Relaxed structures: amorphous Al62Y25Sr13 oxide

A learned potential made each cell by melting and quenching, and DFT then relaxed it at 0 K.

A cell of the glass, with its volume free (Al26O59Sr5Y10), relaxed in r2SCAN+rVV10:
100
Lattice="10.8272 0 0 0 10.8272 0 0 0 10.8272" pbc="T T T"
Al 4.976 6.846 0.177
Y 7.381 1.39 0.545
O 3.212 6.991 0.604
O 8.555 5.021 0.717
Y 4.498 10.077 0.757
O 6.067 3.229 0.943
O 0.524 8.501 0.983
O 3.056 4.228 1.128
Al 9.881 3.724 1.183
Al 10.545 10.066 1.18
O 3.109 0.981 1.306
O 6.109 6.126 1.336
Al 6.965 4.557 1.573
Al 1.996 7.776 1.637
O 8.767 2.563 1.768
O 6.136 0.233 1.909
O 0.599 0.603 1.875
Sr 8.774 7.287 2.002
O 2.781 9.311 2.181
Al 1.986 4.555 2.408
O 0.26 4.096 2.495
O 1.425 6.273 2.512
O 9.409 9.672 2.503
Al 2.116 0.169 2.652
Sr 4.726 2.302 2.779
O 5.125 8.526 2.8
O 6.632 4.551 3.31
Y 5.514 6.578 3.536
Y 6.898 9.826 3.514
Al 0.01 5.717 3.583
O 9.144 5.346 3.661
Sr 9.837 1.672 3.768
O 2.796 1.194 3.95
Al 10.522 9.273 3.893
O 10.531 7.531 4.038
O 1.328 9.893 4.046
O 2.576 4.057 4.07
O 7.38 7.646 4.115
O 7.729 0.821 4.176
O 3.469 6.778 4.396
Y 3.563 9.02 4.383
Al 7.846 4.645 4.586
Al 2.239 2.469 4.965
O 5.393 10.117 5.008
O 5.399 2.474 5.064
O 0.756 5.583 5.22
Al 2.543 5.556 5.215
Al 7.013 1.824 5.321
O 9.797 10.004 5.283
O 8.229 3.156 5.427
O 0.637 2.046 5.603
Al 10.801 7.074 5.816
Al 7.383 7.31 5.875
O 7.113 5.534 5.958
O 5.513 7.582 6.233
O 9.163 7.357 6.4
O 3.073 2.736 6.481
Sr 1.257 10.327 6.52
Al 9.125 9.159 6.608
Al 5.511 9.369 6.582
Al 4.871 2.376 6.736
O 7.389 9.011 6.746
O 0.981 7.99 6.821
O 3.612 9.706 6.819
O 3.091 5.36 6.874
O 6.68 1.479 7.01
Al 0.124 2.259 7.275
Y 5.185 5.915 7.646
Y 7.833 3.593 7.696
O 5.426 3.803 7.683
Al 2.513 3.905 7.685
O 9.332 1.927 7.846
O 0.74 3.831 7.761
O 9.814 9.683 8.081
O 4.424 1.397 8.156
O 5.642 9.977 8.275
O 0.756 1.037 8.383
Al 3.913 10.536 8.385
Al 6.395 0.852 8.693
Al 9.655 0.433 8.878
O 9.369 4.905 8.895
O 7.01 6.313 8.898
Y 7.35 8.698 9.214
Al 0.179 4.44 9.34
Sr 0.558 8.111 9.304
O 7.906 0.079 9.446
O 7.042 2.542 9.387
O 2.802 3.617 9.392
O 2.839 10.277 9.727
O 4.47 5.597 9.805
Y 4.922 3.037 9.891
O 1.214 5.755 9.879
Al 8.413 5.95 9.906
O 5.451 0.826 10.301
O 8.923 7.572 10.335
O 10.334 0.052 10.488
Y 1.532 1.284 10.528
Al 2.809 5.245 10.49
O 5.642 8.386 10.542
O 0.059 3.246 10.64

A cell of the glass, with its volume free (Al25O59Sr5Y11), relaxed in r2SCAN+rVV10:
100
Lattice="10.9473 0 0 0 10.9473 0 0 0 10.9473" pbc="T T T"
O 4.65 7.931 0.133
O 1.911 2.868 0.454
Al 0.586 4.271 0.553
Y 9.575 10.155 0.617
Al 6.784 1.297 0.721
Al 0.578 7.023 0.771
O 10.231 5.618 0.945
O 2.095 8.171 0.947
O 3.083 0.059 0.98
O 10.224 3.027 0.971
O 1.697 5.558 1.038
O 0.599 0.317 1.182
O 4.958 5.177 1.352
O 10.54 8.383 1.449
Al 2.183 1.529 1.548
Sr 6.495 8.663 1.514
O 5.926 0.075 1.695
Y 8.485 4.192 1.766
O 7.077 2.53 1.941
O 7.605 6.326 1.858
Al 10.623 1.628 1.972
Y 3.274 6.533 2
Al 4.301 0.151 2.228
O 9.26 0.694 2.479
Al 6.107 5.741 2.505
Y 1.395 9.414 2.594
O 3.762 1.779 2.741
O 1.079 2.12 2.877
Sr 9.519 7.167 3.326
O 8.133 9.215 3.325
O 5.235 6.961 3.443
O 1.338 7.373 3.405
O 3.72 9.911 3.413
O 6.49 4.548 3.714
Y 5.856 2.369 3.783
Al 9.102 10.558 3.847
O 3.235 5.157 3.987
O 10.802 10.076 4.22
Y 2.39 2.951 4.408
O 9.022 4.561 4.389
Al 4.548 5.965 4.829
O 5.574 0.33 4.902
Sr 6.287 8.736 4.932
Al 3.838 10.788 4.994
O 2.225 0.549 5.14
Al 7.453 5.085 5.146
O 0.92 4.262 5.188
O 7.877 6.906 5.214
O 8.457 0.41 5.28
Y 1.591 6.358 5.27
O 4.241 2.909 5.436
Al 0.92 10.393 5.608
Al 10.213 4.327 5.697
O 3.678 7.163 5.727
O 6.816 2.509 5.82
O 5.776 5.438 5.988
O 10.411 6.146 6.244
O 1.403 8.778 6.191
Al 6.861 0.694 6.342
O 3.904 9.749 6.406
Al 9.45 1.253 6.519
O 9.896 2.903 6.642
Al 8.815 6.722 6.685
Al 5.324 2.779 6.755
O 10.86 0.163 6.889
Al 3.02 8.222 6.964
O 8.028 5.179 7.12
O 6.575 9.863 7.119
O 5.323 1.138 7.504
O 8.189 0.956 7.718
Al 6.349 5.278 7.65
O 1.947 6.823 7.705
Al 4.945 10 7.794
O 8.944 7.932 7.923
Y 0.204 8.239 8.119
O 5.641 3.778 8.153
O 4.199 8.33 8.381
Al 0.471 0.126 8.632
O 1.75 9.872 8.717
Y 8.008 9.952 8.858
O 3.308 2.34 9.01
O 6.184 6.297 9.061
Al 4.728 1.393 9.203
O 0.445 1.718 9.213
Sr 9.014 2.706 9.304
Al 1.861 5.9 9.251
O 10.172 10.044 9.35
O 4.783 10.601 9.444
Al 1.773 2.75 9.633
O 0.983 4.374 9.599
Al 4.699 7.083 9.554
O 3.564 5.748 9.675
O 0.598 7.047 9.906
Sr 8.535 6.549 10.261
Y 5.436 4.219 10.413
Y 3.106 9.439 10.393
O 5.631 2.047 10.538
O 8.087 0.684 10.653
O 7.647 4.287 10.652
O 7.995 8.83 10.707

A cell of the glass, with its volume free (Al26O60Sr6Y10), relaxed in r2SCAN+rVV10:
102
Lattice="10.918 0 0 0 10.918 0 0 0 10.918" pbc="T T T"
Al 8.752 5.412 0.049
O 1.496 6.219 0.234
Al 1.6 0.355 0.496
Al 4.312 10.467 0.596
O 8.205 0.644 0.69
Al 5.09 2.587 0.757
O 8.019 8.442 0.763
O 6.803 2.956 0.951
O 4.222 6.295 1.048
O 0.841 9.853 1.17
Sr 9.917 2.662 1.316
O 5.066 0.942 1.412
Y 9.611 10.082 1.406
O 2.384 1.466 1.564
O 1.079 3.987 1.562
O 3.999 3.57 1.736
O 8.715 4.86 1.669
O 5.651 8.293 1.931
O 3.498 9.705 1.924
Al 1.295 5.803 2.134
Al 7.328 4.035 2.199
Al 2.351 3.073 2.384
Al 7.288 8.513 2.377
Al 4.286 5.267 2.453
Y 7.027 1.035 2.562
O 2.19 7.528 2.618
O 6.04 5.034 2.661
Al 1.223 9.005 2.687
Al 4.039 8.188 2.808
O 10.256 0.886 2.971
O 10.782 5.87 3.138
O 10.373 8.598 3.134
O 7.855 9.999 3.073
O 2.627 4.984 3.234
O 7.789 2.974 3.507
O 7.782 7.176 3.475
Y 3.673 0.316 3.741
Al 9.674 7.061 3.708
O 4.627 6.665 3.792
Al 6.343 6.192 3.934
O 1.571 10.291 3.858
Al 0.765 0.943 3.976
O 1.978 2.272 3.954
O 5.558 1.354 4.262
O 4.323 9.234 4.299
Sr 9.627 4.069 4.989
Al 2.391 5.312 4.989
Sr 9.479 10.196 5.02
O 6.564 5.099 5.314
O 9.534 6.71 5.44
Y 6.561 2.696 5.504
O 0.401 0.934 5.718
O 0.943 4.587 5.728
O 2.259 6.916 5.668
O 8.443 1.723 5.772
O 3.716 4.41 5.764
O 2.944 0.612 6.09
Y 3.835 8.251 6.093
Y 1.912 2.654 6.368
Al 5.127 5.238 6.398
O 0.351 9.129 6.545
Y 0.343 6.895 6.729
Al 1.473 10.57 6.663
O 5.265 6.892 6.87
Al 8.323 1.008 7.325
Sr 7.712 6.698 7.329
O 8.847 10.265 7.438
O 8.689 4.332 7.485
O 5.668 4.096 7.665
O 2.919 9.529 7.651
O 6.654 1.298 7.866
O 0.291 2.831 8.141
Sr 4.31 0.633 8.234
O 3.077 2.694 8.198
Al 10.374 9.432 8.217
O 9.718 7.697 8.337
O 0.606 10.914 8.266
Al 10.136 4.198 8.435
O 0.393 5.516 8.628
Al 4.301 3.774 8.756
O 8.957 1.587 8.894
Al 10.714 1.353 8.992
Y 7.31 3.401 9.223
O 1.04 8.295 9.224
O 7.285 8.365 9.175
Al 2.574 9.102 9.32
O 3.51 5.104 9.497
Y 7.538 10.637 9.717
O 5.103 2.733 9.935
Al 0.367 6.81 9.853
O 3.704 7.905 9.925
Al 8.838 8.094 9.968
O 9.618 9.705 9.964
Sr 1.64 3.655 10.132
O 9.48 4.027 10.094
O 7.231 5.609 10.097
O 5.521 10.011 10.345
O 2.887 10.621 10.316
O 0.41 1.406 10.626
Al 3.179 6.386 10.607
Y 5.859 7.684 10.677
O 9.79 6.803 10.763

A cell of the glass, with its volume free (Al26O60Sr6Y10), relaxed in r2SCAN+rVV10:
102
Lattice="11.1065 0 0 0 11.1065 0 0 0 11.1065" pbc="T T T"
Al 0.614 9.958 0.218
O 0.455 2.842 0.331
O 3.705 3.631 0.323
Al 4.838 2.307 0.528
O 3.981 0.822 0.605
Al 1.96 3.755 0.668
O 8.762 3.034 0.753
Y 0.227 6.664 0.824
Al 7.125 3.641 0.908
O 4.697 6.447 1.017
Al 6.481 6.335 1.374
Al 10.278 3.461 1.518
Al 6.263 9.431 1.594
Sr 9.376 0.556 1.827
O 5.83 2.678 1.914
O 7.094 7.866 1.898
O 0.866 10.261 1.87
O 10.613 5.072 2.098
O 2.164 7.576 2.143
O 4.562 9.212 2.093
Al 3.944 7.583 2.213
O 7.034 4.924 2.306
O 2.086 3.795 2.404
O 7.113 10.645 2.621
Sr 3.084 0.006 2.774
O 10.68 7.891 2.785
O 10.71 2.429 2.893
Al 1.068 8.804 2.868
Sr 4.378 4.417 3.092
O 8.254 2.619 3.446
O 4.664 6.711 3.598
Y 6.373 1.35 3.69
Al 1.026 3.109 3.653
Al 7.685 4.257 3.79
Sr 8.522 8.996 4.037
Y 10.903 6.088 4.137
O 1.775 9.602 4.25
O 9.737 0.082 4.289
O 1.863 1.723 4.315
O 8.807 5.36 4.504
O 4.447 1.069 4.612
Al 9.117 1.682 4.68
O 6.258 3.894 4.707
O 0.855 4.346 4.914
Al 5.194 7.285 5.134
Al 3.231 2.124 5.306
O 1.707 7.08 5.291
O 4.347 8.79 5.337
O 7.495 1.242 5.481
O 3.665 3.81 5.489
Al 2.564 8.605 5.465
O 6.825 6.91 5.791
O 9.914 7.209 5.841
Sr 0.65 0.157 5.872
Al 8.43 6.167 6.046
O 9.9 2.214 6.152
O 7.758 9.589 6.221
Y 2.201 5.306 6.414
O 4.364 6.387 6.478
Y 5.556 4.407 6.616
Sr 4.64 10.746 6.71
O 2.82 1.56 6.907
O 2.337 9.535 6.937
O 8.487 4.729 7.136
Y 8.321 0.37 7.212
Al 9.436 3.262 7.45
Al 10.445 7.348 7.525
Al 7.663 8.595 7.618
O 0.571 6.134 7.947
O 8.632 7.139 7.94
O 5.178 2.684 7.989
Al 4.993 7.132 7.986
O 10.425 0.362 8.14
Al 3.395 2.661 8.153
O 5.975 8.595 8.222
O 10.973 8.826 8.246
O 3.099 4.375 8.282
O 8.121 2.502 8.414
O 6.404 0.35 8.528
O 10.824 3.529 8.59
O 5.904 5.723 8.56
O 8.349 9.705 8.805
Y 2.125 8.798 8.932
Al 6.514 2.051 8.95
O 3.624 7.232 9.062
Al 10.008 10.023 9.105
Al 0.328 5.057 9.343
Y 8.091 5.425 9.3
O 4.119 10.28 9.258
O 2.665 1.884 9.534
Al 5.904 9.998 9.454
Y 0.392 1.588 9.619
Y 4.182 5.387 10.139
Al 3.271 0.361 10.204
O 10.068 5.779 10.214
O 1.689 10.754 10.204
O 6.221 2.626 10.572
O 1.592 5.169 10.685
O 0.767 8.357 10.731
O 10.273 10.76 10.721
O 6.407 9.835 11.042
O 6.817 5.229 11.053

A cell of the glass, with its volume free (Al25O59Sr5Y11), relaxed in r2SCAN+rVV10:
100
Lattice="10.8731 0 0 0 10.8731 0 0 0 10.8731" pbc="T T T"
Sr 7.734 5.157 0.1
O 2.02 0.077 0.363
O 8.938 7.499 0.535
O 10.195 9.95 0.481
Al 0.233 3.204 0.793
O 7.562 9.734 0.789
O 5.001 10.629 0.836
Al 5.821 1.408 0.99
O 1.839 3.86 0.962
O 10.501 1.61 1.129
O 4.961 5.037 1.06
O 6.176 7.46 1.078
Al 0.501 0.124 1.212
Sr 0.863 6.145 1.2
O 4.363 2.226 1.302
O 9.915 4.349 1.473
O 7.339 1.671 1.755
Y 3.291 0.352 2.294
Al 5.789 6.001 2.345
Y 9.127 8.885 2.338
Y 3.401 3.8 2.55
O 3.221 8.851 2.513
Y 5.669 9.149 2.502
O 7.509 5.508 2.558
O 0.193 7.938 2.633
O 0.973 10.52 2.879
Al 8.991 4.704 2.954
Al 1.593 8.83 3.144
O 9.309 0.253 3.286
Al 8.085 1.545 3.311
O 1.962 5.409 3.312
O 2.527 2.004 3.363
O 5.412 7.331 3.643
O 4.788 5.005 3.668
O 4.827 0.025 3.859
O 8.449 3.21 3.855
O 7.583 8.969 3.903
O 10.066 5.505 4.078
Al 10.825 0.126 4.436
Y 3.393 6.74 4.41
Al 0.765 4.776 4.453
O 7.188 0.785 4.628
O 1.88 8.309 4.795
O 0.514 3.094 4.957
O 10.057 9.451 5.018
Al 8.349 10.312 4.955
Al 2.312 2.049 5.095
Al 5.446 1.043 5.221
O 5.817 2.836 5.227
Al 7.393 3.68 5.248
O 1.354 0.555 5.407
O 3.179 3.662 5.374
Al 4.914 4.434 5.364
Y 6.86 7.394 5.42
O 6.633 5.194 5.568
Y 10.701 7.392 5.559
O 9.679 0.89 5.73
O 1.183 5.722 5.874
Al 10.025 2.583 6.01
O 3.729 1.261 6.069
O 4.181 5.851 6.319
Sr 2.828 9.792 6.432
O 8.443 3.216 6.55
O 8.742 7.045 6.603
O 5.376 8.572 6.621
O 7.891 9.689 6.568
O 5.831 0.591 7.092
Y 2.462 4.729 7.197
O 0.702 8.32 7.43
Al 6.374 9.799 7.409
Y 9.97 10.139 7.519
O 10.76 3.013 7.555
Al 4.122 1.77 7.741
Y 7.198 2.177 8.141
O 2.562 2.672 8.221
O 5.164 3.113 8.206
Al 8.71 6.951 8.351
O 1.011 0.348 8.634
Al 0.966 2.107 8.628
Sr 4.813 7.212 8.587
O 8.772 0.619 8.707
O 2.57 6.165 8.822
Al 1.638 7.682 8.811
Al 9.82 3.865 8.886
O 9.64 5.577 8.937
O 2.88 8.969 8.947
O 9.244 8.57 8.96
O 3.891 0.517 9.085
O 6.132 9.417 9.169
O 7.188 6.947 9.327
Al 2.371 10.533 9.576
O 8.389 3.196 9.656
O 0.246 3.127 9.899
Al 5.306 10.721 9.959
O 6.37 1.263 10.167
Sr 3.819 3.768 10.271
O 0.789 7.768 10.317
Al 10.101 8.424 10.455
Al 7.276 8.183 10.732
Y 8.616 0.778 10.832

A cell of the glass, with its volume free (Al26O59Sr5Y10), relaxed in r2SCAN+rVV10:
100
Lattice="10.9167 0 0 0 10.9167 0 0 0 10.9167" pbc="T T T"
O 2.969 9.904 0.079
Al 4.438 1.68 0.195
Sr 5.303 8.893 0.278
O 0.488 3.529 0.379
Al 4.147 5.58 0.383
Al 1.387 5.043 0.572
O 3.467 7.178 0.628
O 2.977 4.338 0.653
O 9.689 5.347 0.751
O 5.484 0.384 0.857
Y 7.311 1.576 0.985
O 7.833 8.236 1.007
Al 9.685 3.539 1.089
O 0.221 8.555 1.202
O 3.205 1.483 1.429
Y 7.679 6.06 1.397
O 5.396 5.657 1.646
O 7.943 3.583 1.663
Y 1.655 10.68 1.668
O 1.348 5.898 2.117
Y 9.16 9.446 2.26
Al 0.804 7.507 2.531
O 8.421 0.561 2.593
O 10.382 2.775 2.62
Sr 2.106 3.241 2.704
O 5.039 8.929 2.652
Y 4.573 0.293 2.908
O 2.13 8.643 3.002
O 10.888 10.754 3.04
Y 3.745 6.942 3.084
O 5.981 1.874 3.21
Y 5.978 4.021 3.197
Al 9.874 1.251 3.329
O 7.65 5.667 3.522
O 2.517 0.631 3.823
O 3.985 4.647 3.771
O 10.754 7.503 4.032
O 7.744 8.917 3.985
Al 5.975 8.771 4.122
Sr 9.38 4.162 4.512
O 5.543 7.148 4.625
O 2.225 6.249 4.804
Y 1.055 9.558 4.842
O 5.283 10.254 4.891
O 9.528 1.571 5.007
Sr 7.275 0.676 5.141
Al 6.932 6.135 5.06
O 2.193 3.222 5.289
Al 3.076 4.78 5.279
Al 2.264 1.475 5.377
O 6.621 4.377 5.41
Al 0.626 6.596 5.467
Al 8.523 8.637 5.604
O 9.806 9.833 5.62
O 0.93 0.583 6.036
O 8.2 6.912 6.047
O 3.013 9.276 6.05
O 10.888 5.129 6.151
Al 4.215 10.488 6.281
Al 10.145 0.532 6.368
O 3.569 1.163 6.494
O 0.802 7.957 6.537
O 7.319 9.427 6.575
O 8.803 3.464 6.768
Al 7.06 3.438 6.872
O 3.747 5.017 6.873
O 6.238 1.886 7.056
Al 2.208 8.512 7.391
Al 10.248 4.143 7.506
O 5.683 7.198 7.61
Al 6.233 8.871 7.773
O 5.11 10.242 7.831
O 9.538 0.686 7.968
Sr 2.898 3.106 7.986
Al 4.279 6.22 8.026
O 6.588 4.413 8.191
Y 7.785 6.407 8.348
Al 5.69 0.938 8.432
O 0.495 3.12 8.396
O 3.011 7.364 8.435
O 1.867 9.698 8.635
O 9.552 5.13 8.75
O 7.028 8.653 9.303
O 4.02 1.19 9.404
Al 8.78 0.745 9.488
O 7.032 0.978 9.547
Al 2.535 0.037 9.623
O 4.509 5.285 9.573
O 9.437 7.549 9.652
Al 6.053 4.378 9.822
Al 0.217 2.376 9.967
Al 10.147 6.023 10.094
O 0.969 6.074 10.16
O 1.243 1.002 10.297
O 7.071 5.697 10.313
Y 1.853 8.062 10.323
Al 8.428 8.775 10.333
O 9.408 2.156 10.561
O 8.957 10.389 10.737
O 5.581 3.024 10.867
